Relaxed point defects in TiV2O7 (Pa-3)

Each is one defect in a periodic cell, named by the atoms that it adds and removes. Nearby atoms may have rearranged, and its site needn't be the most stable one. Unless it was free, the lattice is the bulk crystal's, which may come from another functional.

Co in place of one Ti atom (CoO56Ti7V16, charge +1, atomic moments summing to 1.8 μB), loosely relaxed in r2SCAN:
80
Lattice="8.567 8.567 0 8.567 0 -8.567 0 8.567 -8.567" pbc="T T T"
O 12.05 12.377 -15.443
V 9.57 7.564 -13.991
O 9.128 5.94 -13.786
V 11.877 11.873 -13.829
O 12.359 10.256 -13.672
O 11.167 7.782 -13.48
O 10.26 12.034 -13.354
O 8.513 8.58 -13.013
O 12.9 12.878 -12.798
O 5.913 9.453 -12.292
O 15.533 13.749 -12.278
O 8.039 11.192 -12.002
O 13.429 15.521 -11.97
V 7.557 9.577 -11.882
V 13.915 13.907 -11.793
O 9.46 4.851 -11.227
O 3.383 9.119 -11.19
O 11.988 9.093 -11.203
O 9.369 13.463 -11.179
O 7.8 9.06 -10.289
O 13.759 13.436 -10.175
O 16.203 9.151 -10.037
V 9.577 5.255 -9.581
V 3.162 9.546 -9.57
V 11.87 9.588 -9.59
V 9.58 13.974 -9.577
O 12.282 11.227 -9.477
O 9.071 15.604 -9.487
O 9.078 6.852 -9.337
O 3.627 11.157 -9.337
O 1.48 9.413 -9.185
O 11.198 5.128 -9.091
O 10.28 9.345 -9.066
O 11.205 13.763 -9.133
O 8.574 4.142 -8.63
O 4.139 8.503 -8.553
Ti 8.568 8.567 -8.571
O 12.999 8.631 -8.585
Ti 12.851 12.851 -8.571
O 8.56 12.991 -8.509
O 6.856 7.79 -8.074
O 5.929 3.37 -8.007
O 15.658 7.72 -7.954
O 5.938 12.004 -8.049
O 13.51 5.976 -7.804
O 8.058 10.281 -7.803
O 8.064 1.529 -7.652
O 4.854 5.907 -7.662
V 7.554 3.158 -7.561
V 13.976 7.586 -7.57
V 7.558 11.878 -7.558
V 5.267 7.545 -7.548
O 0.934 7.985 -7.102
O 3.376 3.698 -6.967
O 9.333 8.076 -6.85
O 7.764 3.671 -5.959
O 5.149 8.041 -5.935
O 13.755 8.014 -5.95
O 7.676 12.282 -5.912
V 3.221 3.227 -5.35
V 9.577 7.559 -5.257
O 3.707 1.612 -5.172
O 9.095 5.944 -5.137
O 1.603 3.386 -4.864
O 11.222 7.682 -4.85
Ti 0.002 4.285 -4.287
O 4.237 4.255 -4.344
Ti 8.568 4.284 -4.287
Ti 4.285 8.567 -4.286
Ti 12.851 8.567 -4.287
O 8.622 8.557 -4.126
O 6.876 5.1 -3.787
O 5.968 9.354 -3.657
O 4.777 6.878 -3.467
O 8.008 11.196 -3.353
V 5.259 5.261 -3.312
V 7.565 9.573 -3.147
O 5.085 4.756 -1.698
Co 0.002 0 -0.003
Ti 4.285 4.283 -0.003

Co in place of one Ti atom (CoO56Ti7V16, charge +3, atomic moments summing to 3.5 μB), loosely relaxed in r2SCAN:
80
Lattice="8.567 8.567 0 8.567 0 -8.567 0 8.567 -8.567" pbc="T T T"
O 15.693 16.217 -16.525
O 12.072 12.356 -15.444
V 9.579 7.549 -14.016
O 9.121 5.936 -13.788
V 11.872 11.865 -13.829
O 12.332 10.243 -13.663
O 11.167 7.771 -13.479
O 10.244 12.053 -13.384
O 8.507 8.583 -13.088
O 12.878 12.861 -12.791
O 5.927 9.407 -12.266
O 15.514 13.728 -12.304
O 8.045 11.181 -12.036
O 13.398 15.503 -11.982
V 7.584 9.553 -11.913
V 13.899 13.895 -11.8
O 9.422 4.894 -11.222
O 3.382 9.128 -11.188
O 12.015 9.095 -11.196
O 9.364 13.46 -11.165
O 7.905 9.022 -10.341
O 13.753 13.42 -10.178
O 16.182 9.158 -10.003
V 9.549 5.229 -9.562
V 3.138 9.553 -9.568
V 11.896 9.576 -9.574
V 9.588 14.005 -9.576
O 12.246 11.232 -9.453
O 9.128 15.669 -9.515
O 3.663 11.144 -9.319
O 9.043 6.805 -9.236
O 11.179 5.083 -9.096
O 11.21 13.793 -9.131
O 10.331 9.248 -9.025
O 8.562 4.07 -8.648
Ti 8.568 8.567 -8.57
O 13.086 8.664 -8.599
Ti 12.851 12.851 -8.57
O 4.05 8.471 -8.542
O 8.574 13.063 -8.491
O 6.804 7.886 -8.115
O 5.926 3.341 -8.009
O 5.956 12.051 -8.045
O 8.093 10.328 -7.903
O 13.472 5.991 -7.822
O 4.89 5.902 -7.687
O 8.007 1.464 -7.624
V 7.548 3.13 -7.564
V 5.239 7.558 -7.567
V 13.997 7.581 -7.572
V 7.586 11.904 -7.578
O 0.954 7.976 -7.135
O 3.383 3.714 -6.962
O 9.231 8.112 -6.798
O 7.772 3.674 -5.975
O 13.752 8.006 -5.952
O 5.122 8.039 -5.945
O 7.713 12.239 -5.917
V 3.237 3.239 -5.341
O 3.738 1.631 -5.157
V 9.552 7.582 -5.227
O 9.092 5.954 -5.103
O 11.209 7.727 -4.874
O 1.622 3.405 -4.837
Ti 4.285 0 -4.286
O 4.257 4.274 -4.349
Ti 8.568 4.284 -4.286
Ti 4.285 8.567 -4.287
Ti 8.568 12.85 -4.286
O 8.629 8.552 -4.05
O 6.892 5.08 -3.756
O 5.97 9.363 -3.66
O 4.805 6.891 -3.477
O 8.015 11.199 -3.35
V 5.264 5.269 -3.312
V 7.557 9.585 -3.122
O 5.064 4.779 -1.697
O 1.443 0.917 -0.614
Co 0.001 0 -0.002
Ti 4.284 4.284 -0.003

Co in place of one Ti atom (CoO56Ti7V16, charge -3, atomic moments summing to 2.1 μB), loosely relaxed in r2SCAN:
80
Lattice="8.567 8.567 0 8.567 0 -8.567 0 8.567 -8.567" pbc="T T T"
O 9.466 7.991 -15.476
O 12.014 12.356 -15.453
V 9.593 7.53 -13.902
V 11.863 11.861 -13.839
O 9.162 5.876 -13.748
O 12.339 10.243 -13.707
O 11.212 7.739 -13.402
O 10.241 12.009 -13.371
O 8.518 8.55 -12.892
O 12.887 12.881 -12.808
O 5.916 9.466 -12.284
O 15.525 13.793 -12.305
O 8.032 11.196 -11.982
O 13.388 15.519 -11.902
V 7.548 9.58 -11.849
V 13.91 13.91 -11.794
O 3.389 9.172 -11.265
O 9.471 4.847 -11.222
O 11.991 9.102 -11.199
O 9.392 13.408 -11.222
O 7.731 9.098 -10.231
O 13.799 13.391 -10.183
V 9.581 5.286 -9.589
V 3.225 9.59 -9.606
V 11.852 9.587 -9.58
V 9.606 13.901 -9.598
O 12.276 11.223 -9.466
O 9.138 15.472 -9.47
O 9.085 6.898 -9.411
O 3.702 11.216 -9.381
O 1.644 9.451 -9.16
O 11.257 13.754 -9.17
O 11.197 5.169 -9.101
O 10.23 9.394 -9.103
O 8.559 4.246 -8.608
O 4.24 8.515 -8.592
Ti 8.568 8.567 -8.57
Ti 12.851 12.851 -8.57
O 12.896 8.619 -8.547
O 8.576 12.888 -8.532
O 5.878 3.381 -7.97
O 6.905 7.74 -8.037
O 15.492 7.683 -7.98
O 5.939 11.965 -8.038
O 13.434 5.918 -7.758
O 7.998 1.662 -7.67
O 4.859 5.911 -7.672
O 8.05 10.236 -7.73
V 5.284 7.546 -7.559
V 7.554 11.848 -7.55
V 7.529 3.233 -7.542
V 13.911 7.543 -7.533
O 3.337 3.743 -6.957
O 9.404 8.037 -6.909
O 7.743 3.726 -5.918
O 5.146 8.033 -5.941
O 13.747 7.962 -5.875
O 7.666 12.286 -5.918
V 3.226 3.224 -5.346
V 9.588 7.555 -5.291
O 3.748 1.616 -5.238
O 9.103 5.939 -5.158
O 11.22 7.668 -4.857
O 1.611 3.341 -4.835
O 4.248 4.254 -4.331
Ti 8.568 4.284 -4.287
Ti 4.285 8.567 -4.287
Ti 12.851 8.567 -4.286
Ti 8.568 12.851 -4.287
O 8.619 8.585 -4.247
O 6.894 5.125 -3.769
O 5.925 9.395 -3.739
O 4.797 6.891 -3.433
O 7.973 11.258 -3.392
V 5.273 5.274 -3.3
V 7.543 9.604 -3.238
O 5.121 4.778 -1.687
O 7.67 9.144 -1.664
Co 0.001 0 -0.002
Ti 4.284 4.284 -0.003

Co in place of one Ti atom (CoO56Ti7V16, charge -2, atomic moments summing to 3 μB), loosely relaxed in r2SCAN:
80
Lattice="8.567 8.567 0 8.567 0 -8.567 0 8.567 -8.567" pbc="T T T"
O 9.418 8.016 -15.446
O 12.013 12.35 -15.447
V 9.584 7.54 -13.879
V 11.863 11.861 -13.839
O 9.164 5.883 -13.732
O 12.337 10.245 -13.697
O 11.219 7.744 -13.418
O 10.25 12.009 -13.362
O 8.533 8.538 -12.824
O 12.891 12.878 -12.808
O 5.919 9.464 -12.301
O 15.521 13.79 -12.297
O 8.034 11.197 -11.976
O 13.402 15.516 -11.917
V 7.539 9.586 -11.825
V 13.91 13.907 -11.794
O 3.409 9.171 -11.255
O 9.472 4.837 -11.223
O 11.98 9.1 -11.2
O 9.383 13.419 -11.224
O 7.679 9.122 -10.197
O 13.795 13.407 -10.182
V 9.59 5.315 -9.602
V 3.252 9.581 -9.597
V 11.826 9.597 -9.589
V 9.595 13.87 -9.585
O 9.123 6.942 -9.463
O 12.298 11.22 -9.474
O 3.706 11.218 -9.374
O 9.116 15.428 -9.406
O 11.255 13.726 -9.168
O 11.201 5.166 -9.104
O 1.685 9.413 -9.13
O 10.198 9.456 -9.125
O 8.542 4.324 -8.604
O 4.307 8.53 -8.595
Ti 8.568 8.567 -8.57
Ti 12.851 12.851 -8.57
O 12.828 8.605 -8.545
O 8.594 12.811 -8.537
O 5.881 3.408 -7.972
O 6.937 7.678 -8.015
O 15.45 7.721 -8.009
O 5.935 11.969 -8.036
O 13.429 5.916 -7.765
O 8.02 1.706 -7.732
O 4.838 5.914 -7.667
O 8.013 10.192 -7.678
V 7.541 3.265 -7.555
V 5.309 7.537 -7.551
V 13.883 7.553 -7.543
V 7.546 11.82 -7.539
O 3.341 3.726 -6.958
O 9.457 8.013 -6.943
O 7.753 3.716 -5.916
O 5.156 8.034 -5.94
O 13.726 7.963 -5.884
O 7.665 12.298 -5.918
V 3.226 3.227 -5.346
V 9.597 7.548 -5.315
O 3.733 1.618 -5.223
O 9.102 5.937 -5.164
O 1.615 3.343 -4.842
O 11.217 7.669 -4.839
O 4.245 4.256 -4.332
Ti 8.568 4.284 -4.286
Ti 4.285 8.567 -4.287
O 8.604 8.595 -4.315
Ti 12.851 8.567 -4.286
Ti 8.568 12.85 -4.287
O 6.886 5.125 -3.777
O 5.918 9.389 -3.721
O 4.799 6.889 -3.443
O 7.972 11.25 -3.408
V 5.272 5.273 -3.3
V 7.553 9.593 -3.261
O 5.122 4.784 -1.692
O 7.719 9.118 -1.694
Co 0 0 -0.002
Ti 4.284 4.284 -0.003

Co in place of one Ti atom (CoO56Ti7V16, atomic moments summing to 2.9 μB), loosely relaxed in r2SCAN:
80
Lattice="8.567 8.567 0 8.567 0 -8.567 0 8.567 -8.567" pbc="T T T"
O 9.377 8.012 -15.598
O 12.028 12.321 -15.455
V 9.565 7.558 -13.959
V 11.868 11.863 -13.836
O 9.136 5.933 -13.744
O 12.362 10.251 -13.663
O 11.182 7.777 -13.513
O 10.252 12.029 -13.354
O 8.547 8.561 -12.925
O 12.887 12.889 -12.818
O 5.934 9.456 -12.316
O 15.522 13.746 -12.285
O 8.047 11.197 -11.989
O 13.426 15.514 -11.951
V 7.555 9.581 -11.856
V 13.907 13.903 -11.797
O 9.449 4.848 -11.228
O 3.428 9.137 -11.223
O 11.972 9.091 -11.217
O 9.358 13.462 -11.18
O 7.735 9.073 -10.25
O 13.76 13.419 -10.177
V 9.57 5.272 -9.589
V 3.263 9.575 -9.583
V 11.831 9.603 -9.604
V 9.583 13.955 -9.571
O 12.281 11.238 -9.479
O 9.108 6.887 -9.378
O 3.752 11.192 -9.382
O 9.093 15.581 -9.42
O 11.177 5.106 -9.102
O 1.666 9.444 -9.121
O 10.221 9.415 -9.119
O 11.215 13.774 -9.145
O 8.532 4.206 -8.619
O 4.262 8.508 -8.561
Ti 8.568 8.567 -8.57
O 12.874 8.626 -8.578
Ti 12.851 12.851 -8.571
O 8.603 12.927 -8.521
O 5.921 3.36 -7.996
O 6.916 7.719 -8.021
O 15.47 7.689 -8.019
O 5.959 12.028 -8.038
O 13.383 5.942 -7.758
O 8.028 10.247 -7.762
O 8.043 1.552 -7.719
O 4.856 5.896 -7.662
V 7.551 3.178 -7.568
V 13.873 7.559 -7.556
V 7.565 11.861 -7.55
V 5.305 7.531 -7.536
O 3.376 3.715 -6.964
O 9.401 8.063 -6.889
O 7.777 3.673 -5.96
O 5.165 8.042 -5.923
O 13.708 7.997 -5.916
O 7.687 12.286 -5.913
V 3.229 3.231 -5.344
V 9.58 7.555 -5.282
O 3.71 1.62 -5.189
O 9.089 5.938 -5.151
O 1.614 3.387 -4.856
O 11.202 7.678 -4.823
Ti 4.285 0 -4.286
O 4.248 4.246 -4.324
Ti 8.568 4.284 -4.287
Ti 4.285 8.567 -4.287
Ti 8.568 12.851 -4.287
O 8.589 8.574 -4.213
O 6.883 5.104 -3.786
O 5.954 9.357 -3.627
O 4.774 6.883 -3.477
O 8 11.202 -3.395
V 5.267 5.271 -3.304
V 7.571 9.577 -3.179
O 5.107 4.813 -1.686
O 7.759 9.122 -1.54
Co 0.001 0 -0.002
Ti 4.284 4.284 -0.003

Co in place of one Ti atom (CoO56Ti7V16, charge +2, atomic moments summing to 2.7 μB), relaxed in r2SCAN:
80
Lattice="8.567 8.567 0 8.567 0 -8.567 0 8.567 -8.567" pbc="T T T"
O 15.712 16.182 -16.513
O 12.091 12.349 -15.439
V 9.582 7.543 -14.029
O 9.12 5.931 -13.804
V 11.871 11.866 -13.828
O 12.313 10.238 -13.647
O 11.16 7.764 -13.467
O 10.246 12.071 -13.385
O 8.491 8.577 -13.123
O 12.882 12.853 -12.786
O 15.51 13.736 -12.316
O 5.927 9.401 -12.249
O 8.055 11.166 -12.056
O 13.386 15.499 -11.982
V 7.59 9.543 -11.924
V 13.902 13.894 -11.798
O 9.418 4.908 -11.224
O 3.369 9.125 -11.191
O 12.028 9.079 -11.18
O 9.357 13.45 -11.151
O 7.945 9.007 -10.361
O 13.757 13.413 -10.179
O 16.153 9.162 -9.988
V 9.545 5.221 -9.561
V 3.122 9.555 -9.574
V 11.909 9.57 -9.563
V 9.592 14.015 -9.574
O 12.233 11.232 -9.454
O 9.144 15.69 -9.538
O 3.67 11.134 -9.316
O 9.026 6.791 -9.204
O 11.163 5.072 -9.076
O 11.212 13.806 -9.127
O 10.355 9.216 -9
O 8.559 4.037 -8.669
Ti 8.568 8.567 -8.57
O 13.126 8.683 -8.595
Ti 12.851 12.85 -8.571
O 4.01 8.451 -8.545
O 8.576 13.097 -8.47
O 6.781 7.919 -8.14
O 5.972 12.062 -8.064
O 5.924 3.328 -8.013
O 8.11 10.343 -7.935
O 13.466 5.999 -7.824
O 4.904 5.901 -7.687
O 7.992 1.444 -7.6
V 7.543 3.119 -7.565
V 5.226 7.563 -7.577
V 14.013 7.578 -7.566
V 7.59 11.913 -7.579
O 0.983 7.973 -7.151
O 3.378 3.72 -6.963
O 9.191 8.128 -6.778
O 7.778 3.685 -5.989
O 5.108 8.055 -5.96
O 13.766 8.009 -5.948
O 7.716 12.227 -5.915
V 3.234 3.24 -5.343
O 3.751 1.636 -5.158
V 9.546 7.591 -5.215
O 9.081 5.969 -5.084
O 11.209 7.733 -4.891
O 1.626 3.397 -4.824
O 4.253 4.282 -4.356
Ti 4.285 0.001 -4.286
Ti 8.568 4.284 -4.286
Ti 4.285 8.567 -4.287
Ti 8.568 12.851 -4.287
O 8.645 8.557 -4.016
O 6.889 5.063 -3.755
O 5.977 9.37 -3.672
O 4.823 6.896 -3.493
V 5.265 5.269 -3.313
O 8.017 11.203 -3.336
V 7.555 9.591 -3.11
O 5.044 4.785 -1.702
O 1.424 0.952 -0.626
Co 0.001 0 -0.002
Ti 4.284 4.283 -0.003
